Relaxed structures: P-31c Ti6O(0001) on Fm-3m Li3Sb(111)

3 cells of Ti6O(0001) on 4 of Li3Sb(111), with [01-10] along [10-1]; the film is strained by +4.5% and +4.5% in the plane and −1.7% along its normal. The learned potential PET-MAD placed the film on the substrate, for up to three pairs of terminations. DFT then relaxed up to 6 Å on each side of the interface, with the rest of the substrate held and the rest of the film rigid, and the same atoms of each slab alone.

The interface (72 Li, 9 O, 24 Sb and 54 Ti atoms), relaxed in r2SCAN+rVV10:
159
Lattice="-9.2287 0 0 4.6144 -7.9923 0 0 0 50.4" pbc="T T F"
Li 2.293 -4.01 7.363
Li -0.014 -0.013 7.363
Li -2.163 -6.582 7.788
Li -4.47 -2.586 7.788
Li 2.133 -6.767 7.896
Li -0.175 -2.771 7.896
Sb -4.688 -5.374 8.515
Sb -6.995 -1.378 8.515
Sb 0.051 -5.304 8.775
Sb -2.256 -1.308 8.775
Li -2.347 -4.027 9.4
Li -4.654 -0.03 9.4
Li -4.604 -7.988 9.801
Li -6.911 -3.992 9.801
Li 2.213 -6.719 10.603
Li -0.094 -2.723 10.603
Li -2.199 -6.615 10.654
Li -4.506 -2.619 10.654
Li -4.626 -5.342 11.464
Li -6.934 -1.346 11.464
Li 0.023 -5.318 11.563
Li -2.284 -1.322 11.563
Sb -2.307 -3.996 12.47
Sb 2.307 -3.996 12.47
Sb -4.614 0 12.47
Sb 0 0 12.47
Li -2.307 -6.66 13.412
Li 2.307 -6.66 13.412
Li -4.614 -2.664 13.412
Li 0 -2.664 13.412
Li -4.614 -5.328 14.354
Li 0 -5.328 14.354
Li -6.921 -1.332 14.354
Li -2.307 -1.332 14.354
Li -2.307 -3.996 15.296
Li 2.307 -3.996 15.296
Li -4.614 0 15.296
Li 0 0 15.296
Sb -2.307 -6.66 16.238
Sb 2.307 -6.66 16.238
Sb -4.614 -2.664 16.238
Sb 0 -2.664 16.238
Li -4.614 -5.328 17.18
Li 0 -5.328 17.18
Li -6.921 -1.332 17.18
Li -2.307 -1.332 17.18
Li -2.307 -3.996 18.122
Li 2.307 -3.996 18.122
Li -4.614 0 18.122
Li 0 0 18.122
Li -2.307 -6.66 19.064
Li 2.307 -6.66 19.064
Li -4.614 -2.664 19.064
Li 0 -2.664 19.064
Sb -4.614 -5.328 20.006
Sb 0 -5.328 20.006
Sb -6.921 -1.332 20.006
Sb -2.307 -1.332 20.006
Li -2.307 -3.996 20.948
Li 2.307 -3.996 20.948
Li -4.614 0 20.948
Li 0 0 20.948
Li -2.307 -6.66 21.889
Li 2.307 -6.66 21.889
Li -4.614 -2.664 21.889
Li 0 -2.664 21.889
Li -4.614 -5.328 22.831
Li 0 -5.328 22.831
Li -6.921 -1.332 22.831
Li -2.307 -1.332 22.831
Sb 0.001 -7.974 23.691
Sb -2.294 -4.002 23.687
Sb 2.277 -4.011 23.733
Sb 4.602 -7.984 23.829
Li -4.571 -2.632 24.558
Li 2.293 -6.764 24.68
Li -0.114 -2.593 24.674
Li -2.348 -6.674 24.833
Li -5.219 -5.011 25.747
Li 0.58 -4.971 25.74
Li -2.4 -1.349 25.678
Li -6.959 -2.094 25.794
Li -0.164 -7.928 26.327
Li -2.304 -4.116 26.323
Li -9.217 -0.008 26.785
Sb -4.623 -2.698 27.323
Sb -0.091 -2.681 27.848
Sb 2.26 -6.774 27.898
Li -0.066 -5.364 28.185
Li 2.308 -4.034 28.24
Sb -2.399 -6.756 28.278
Li -4.694 -5.334 28.386
Li -6.939 -1.457 28.401
Li -2.394 -1.42 28.362
Li -2.507 -3.977 28.677
Li -4.659 -0.211 28.658
Ti -4.766 -2.778 30.473
Ti -0.135 -0.102 30.476
Ti -0.221 -5.526 30.82
Ti 2.89 -5.452 30.773
Ti 1.401 -2.863 30.775
Ti -3.207 -5.481 30.875
Ti -1.604 -2.709 30.864
Ti -6.268 -0.174 30.868
Ti -3.134 -0.179 30.868
Ti -7.943 -1.02 32.847
Ti -4.793 -6.38 32.886
Ti 1.329 -6.342 32.93
Ti -6.199 -3.663 32.895
Ti -3.291 -3.654 32.906
Ti -0.133 -3.708 32.94
Ti -4.719 -1.059 32.938
Ti -1.563 -0.978 32.93
Ti -1.632 -6.378 32.991
O -0.128 -7.28 34.14
O -4.753 -4.606 34.103
O -0.123 -1.941 34.121
Ti -3.251 -5.464 35.29
Ti -0.11 -5.522 35.33
Ti 2.97 -5.462 35.294
Ti -4.725 -2.86 35.309
Ti -1.644 -2.792 35.299
Ti 1.381 -2.799 35.296
Ti -6.256 -0.167 35.308
Ti -0.089 -0.186 35.304
Ti -3.232 -0.143 35.308
Ti -4.766 -6.384 37.511
Ti 1.44 -6.372 37.512
Ti -1.672 -6.334 37.509
Ti -6.286 -3.67 37.509
Ti -3.174 -3.708 37.512
Ti -0.151 -3.72 37.511
Ti -4.766 -1.055 37.511
Ti -7.788 -1.044 37.512
Ti -1.672 -1.006 37.509
O 2.949 -7.248 38.712
O -1.666 -4.584 38.712
O -6.28 -1.92 38.712
Ti -3.178 -5.466 39.904
Ti -0.155 -5.459 39.906
Ti 2.95 -5.508 39.905
Ti -4.769 -2.795 39.906
Ti -1.664 -2.844 39.905
Ti 1.437 -2.802 39.904
Ti -6.279 -0.18 39.905
Ti -3.178 -0.138 39.904
Ti -0.155 -0.13 39.906
Ti -1.58 -6.414 42.09
Ti 1.319 -6.411 42.085
Ti -4.741 -6.258 42.088
Ti -6.195 -3.749 42.09
Ti -3.295 -3.747 42.085
Ti -0.127 -3.594 42.088
Ti -7.909 -1.083 42.085
Ti -1.58 -1.085 42.09
Ti -4.741 -0.93 42.088
O -0.127 -7.25 43.062
O -4.741 -4.585 43.062
O -0.127 -1.921 43.062

The strained slab of P-31c Ti6O(0001) alone (9 O and 54 Ti atoms), relaxed in r2SCAN+rVV10:
63
Lattice="-9.2287 0 0 4.6144 -7.9923 0 0 0 25.6" pbc="T T F"
Ti -3.167 -5.495 6.685
Ti -0.104 -5.475 6.678
Ti 2.957 -5.492 6.679
Ti -4.719 -2.811 6.678
Ti -1.657 -2.828 6.679
Ti 1.447 -2.83 6.685
Ti -6.272 -0.164 6.679
Ti -3.167 -0.166 6.685
Ti -0.104 -0.147 6.678
Ti -1.625 -6.385 8.792
Ti 1.371 -6.376 8.795
Ti -4.739 -6.322 8.793
Ti -6.239 -3.72 8.792
Ti -3.244 -3.712 8.795
Ti -0.125 -3.657 8.793
Ti -1.625 -1.056 8.792
Ti -7.858 -1.048 8.795
Ti -4.739 -0.993 8.793
O -0.123 -7.253 10.008
O -4.738 -4.588 10.008
O -0.123 -1.924 10.008
Ti -3.231 -5.468 11.195
Ti -0.115 -5.506 11.197
Ti 2.977 -5.454 11.195
Ti -4.73 -2.842 11.197
Ti -1.637 -2.79 11.195
Ti 1.383 -2.804 11.195
Ti -0.115 -0.178 11.197
Ti -6.252 -0.126 11.195
Ti -3.231 -0.14 11.195
Ti -4.76 -6.381 13.405
Ti 1.446 -6.37 13.407
Ti -1.666 -6.331 13.404
Ti -6.281 -3.667 13.404
Ti -3.168 -3.705 13.407
Ti -0.146 -3.717 13.405
Ti -4.76 -1.053 13.405
Ti -7.783 -1.041 13.407
Ti -1.666 -1.003 13.404
O 2.954 -7.246 14.607
O -1.66 -4.582 14.607
O -6.274 -1.918 14.607
Ti -3.172 -5.463 15.799
Ti -0.149 -5.456 15.801
Ti 2.956 -5.506 15.8
Ti -4.763 -2.792 15.801
Ti -1.658 -2.842 15.8
Ti 1.442 -2.799 15.799
Ti -6.273 -0.178 15.8
Ti -3.172 -0.135 15.799
Ti -0.149 -0.128 15.801
Ti -1.575 -6.411 17.985
Ti 1.325 -6.408 17.98
Ti -4.736 -6.255 17.983
Ti -6.189 -3.747 17.985
Ti -3.289 -3.744 17.98
Ti -0.121 -3.591 17.983
Ti -7.904 -1.08 17.98
Ti -1.575 -1.083 17.985
Ti -4.736 -0.927 17.983
O -0.121 -7.247 18.956
O -4.735 -4.583 18.956
O -0.121 -1.919 18.956

The interface (72 Li, 9 O, 24 Sb and 54 Ti atoms), relaxed in r2SCAN+rVV10:
159
Lattice="-9.2287 0 0 4.6144 -7.9923 0 0 0 50.4" pbc="T T F"
Li 2.293 -4.01 7.635
Li -0.014 -0.013 7.635
Li -2.163 -6.582 8.059
Li -4.47 -2.586 8.059
Li 2.133 -6.767 8.167
Li -0.175 -2.771 8.167
Sb -4.688 -5.374 8.787
Sb -6.995 -1.378 8.787
Sb 0.051 -5.304 9.046
Sb -2.256 -1.308 9.046
Li -2.347 -4.027 9.671
Li -4.654 -0.03 9.671
Li -4.604 -7.988 10.073
Li -6.911 -3.992 10.073
Li 2.213 -6.719 10.874
Li -2.199 -6.615 10.925
Li -0.094 -2.723 10.874
Li -4.506 -2.619 10.925
Li -4.626 -5.342 11.735
Li -6.934 -1.346 11.735
Li 0.023 -5.318 11.835
Li -2.284 -1.322 11.835
Sb -2.307 -3.996 12.742
Sb 2.307 -3.996 12.742
Sb -4.614 0 12.742
Sb 0 0 12.742
Li -2.307 -6.66 13.684
Li 2.307 -6.66 13.684
Li -4.614 -2.664 13.684
Li 0 -2.664 13.684
Li -4.614 -5.328 14.625
Li 0 -5.328 14.625
Li -6.921 -1.332 14.625
Li -2.307 -1.332 14.625
Li -2.307 -3.996 15.567
Li 2.307 -3.996 15.567
Li -4.614 0 15.567
Li 0 0 15.567
Sb -2.307 -6.66 16.509
Sb 2.307 -6.66 16.509
Sb -4.614 -2.664 16.509
Sb 0 -2.664 16.509
Li -4.614 -5.328 17.451
Li 0 -5.328 17.451
Li -6.921 -1.332 17.451
Li -2.307 -1.332 17.451
Li -2.307 -3.996 18.393
Li 2.307 -3.996 18.393
Li -4.614 0 18.393
Li 0 0 18.393
Li -2.307 -6.66 19.335
Li 2.307 -6.66 19.335
Li -4.614 -2.664 19.335
Li 0 -2.664 19.335
Sb -4.614 -5.328 20.277
Sb 0 -5.328 20.277
Sb -6.921 -1.332 20.277
Sb -2.307 -1.332 20.277
Li -2.307 -3.996 21.219
Li 2.307 -3.996 21.219
Li -4.614 0 21.219
Li 0 0 21.219
Li -2.307 -6.66 22.161
Li 2.307 -6.66 22.161
Li -4.614 -2.664 22.161
Li 0 -2.664 22.161
Li -4.614 -5.328 23.103
Li 0 -5.328 23.103
Li -6.921 -1.332 23.103
Li -2.307 -1.332 23.103
Sb 4.597 -7.983 23.985
Sb -2.372 -4.043 23.992
Sb -6.94 -3.919 24.006
Sb -4.552 -0.025 24.008
Li -4.631 -2.663 24.815
Li -2.156 -6.676 24.899
Li 2.2 -6.482 24.899
Li -0.116 -2.807 24.891
Li -4.551 -6.18 26.125
Li -7.776 -0.984 26.133
Li -1.686 -0.809 26.09
Li -0.052 -5.328 26.601
Li -2.572 -3.865 26.738
Li -6.741 -3.855 26.783
Li -4.675 -0.271 26.767
Sb -0.309 -2.623 27.724
Sb -2.258 -6.883 27.767
Sb 2.405 -6.449 27.768
Li 4.561 -7.991 28.67
Li -4.361 -5.317 28.932
Li -7.174 -1.645 28.94
Li -2.517 -1.048 28.934
Sb -4.676 -2.644 28.985
Li 0.169 -7.126 29.202
Li -1.758 -4.593 29.196
Li 1.266 -4.279 29.199
O -3.207 -5.34 30.557
O 1.446 -2.622 30.558
O -3.113 -0.022 30.562
Ti -1.692 -6.184 31.548
Ti -3.208 -3.649 31.519
Ti -6.307 -3.46 31.492
Ti -4.579 -0.882 31.51
Ti 1.475 -6.284 31.563
Ti -4.631 -6.239 31.628
Ti -0.038 -3.497 31.576
Ti -7.831 -0.931 31.622
Ti -1.63 -0.818 31.632
Ti -0.097 -7.064 33.722
Ti -1.599 -4.465 33.735
Ti 1.429 -4.462 33.729
Ti -4.718 -4.384 33.705
Ti -6.19 -1.796 33.705
Ti -3.187 -1.813 33.72
Ti -3.185 -7.108 33.758
Ti 3.011 -7.133 33.76
Ti -0.072 -1.738 33.764
O 4.533 -7.988 34.948
O -0.082 -5.327 34.93
O -4.698 -2.661 34.928
Ti -4.709 -6.25 36.129
Ti -1.588 -6.209 36.127
Ti 1.432 -6.189 36.127
Ti -0.095 -3.586 36.129
Ti -6.203 -3.544 36.127
Ti -3.182 -3.525 36.127
Ti -7.797 -0.861 36.127
Ti -4.709 -0.922 36.129
Ti -1.588 -0.88 36.127
Ti -3.152 -7.071 38.345
Ti -0.061 -7.127 38.344
Ti 2.956 -7.11 38.343
Ti -4.675 -4.463 38.344
Ti -1.658 -4.446 38.343
Ti 1.463 -4.407 38.345
Ti -6.273 -1.782 38.343
Ti -0.061 -1.799 38.344
Ti -3.152 -1.742 38.345
O 1.453 -7.987 39.544
O -3.162 -5.323 39.544
O 1.453 -2.659 39.544
Ti 1.455 -6.255 40.742
Ti -4.666 -6.199 40.742
Ti -1.657 -6.193 40.743
Ti -3.159 -3.591 40.742
Ti -6.271 -3.528 40.743
Ti -0.052 -3.535 40.742
Ti -7.774 -0.927 40.742
Ti -4.666 -0.871 40.742
Ti -1.657 -0.864 40.743
Ti -3.172 -7.112 42.879
Ti -0.105 -7.095 42.878
Ti 2.99 -7.098 42.881
Ti -4.719 -4.431 42.878
Ti -1.624 -4.433 42.881
Ti 1.442 -4.448 42.879
Ti -6.238 -1.769 42.881
Ti -3.172 -1.784 42.879
Ti -0.105 -1.767 42.878

The strained slab of P-31c Ti6O(0001) alone (9 O and 54 Ti atoms), relaxed in r2SCAN+rVV10:
63
Lattice="-9.2287 0 0 4.6144 -7.9923 0 0 0 25.6" pbc="T T F"
O 1.457 -7.931 6.696
O -3.158 -5.266 6.696
O 1.457 -2.602 6.696
Ti 1.475 -6.241 7.638
Ti -4.624 -6.107 7.637
Ti -1.709 -6.126 7.634
Ti -3.14 -3.577 7.638
Ti -6.323 -3.462 7.634
Ti -0.009 -3.443 7.637
Ti -7.754 -0.913 7.638
Ti -4.623 -0.779 7.637
Ti -1.709 -0.798 7.634
Ti -3.184 -7.066 9.808
Ti 3.035 -7.068 9.803
Ti -0.07 -7.01 9.8
Ti -1.58 -4.404 9.803
Ti 1.43 -4.402 9.808
Ti -4.684 -4.346 9.8
Ti -6.194 -1.74 9.803
Ti -3.184 -1.737 9.808
Ti -0.07 -1.682 9.8
O 4.537 -7.937 11.007
O -0.078 -5.273 11.007
O -4.692 -2.609 11.007
Ti -4.703 -6.195 12.198
Ti -1.583 -6.153 12.197
Ti 1.438 -6.134 12.197
Ti -6.197 -3.489 12.197
Ti -3.177 -3.47 12.197
Ti -0.089 -3.531 12.198
Ti -4.703 -0.867 12.198
Ti -7.791 -0.806 12.197
Ti -1.583 -0.825 12.197
Ti -0.055 -7.072 14.414
Ti 2.962 -7.055 14.413
Ti -3.146 -7.015 14.414
Ti -4.67 -4.407 14.414
Ti -1.653 -4.391 14.413
Ti 1.468 -4.351 14.414
Ti -6.267 -1.727 14.413
Ti -3.146 -1.687 14.414
Ti -0.055 -1.743 14.414
O 1.459 -7.931 15.614
O -3.156 -5.267 15.614
O 1.458 -2.603 15.614
Ti 1.461 -6.199 16.812
Ti -4.661 -6.144 16.811
Ti -1.651 -6.137 16.813
Ti -6.266 -3.473 16.813
Ti -3.154 -3.535 16.812
Ti -0.046 -3.479 16.811
Ti -7.768 -0.871 16.812
Ti -4.661 -0.815 16.811
Ti -1.651 -0.809 16.813
Ti -3.167 -7.056 18.948
Ti -0.099 -7.039 18.948
Ti -4.713 -4.375 18.948
Ti 1.447 -4.392 18.948
Ti -3.167 -1.728 18.948
Ti -0.099 -1.711 18.948
Ti 2.996 -7.042 18.951
Ti -1.618 -4.378 18.951
Ti -6.233 -1.714 18.951
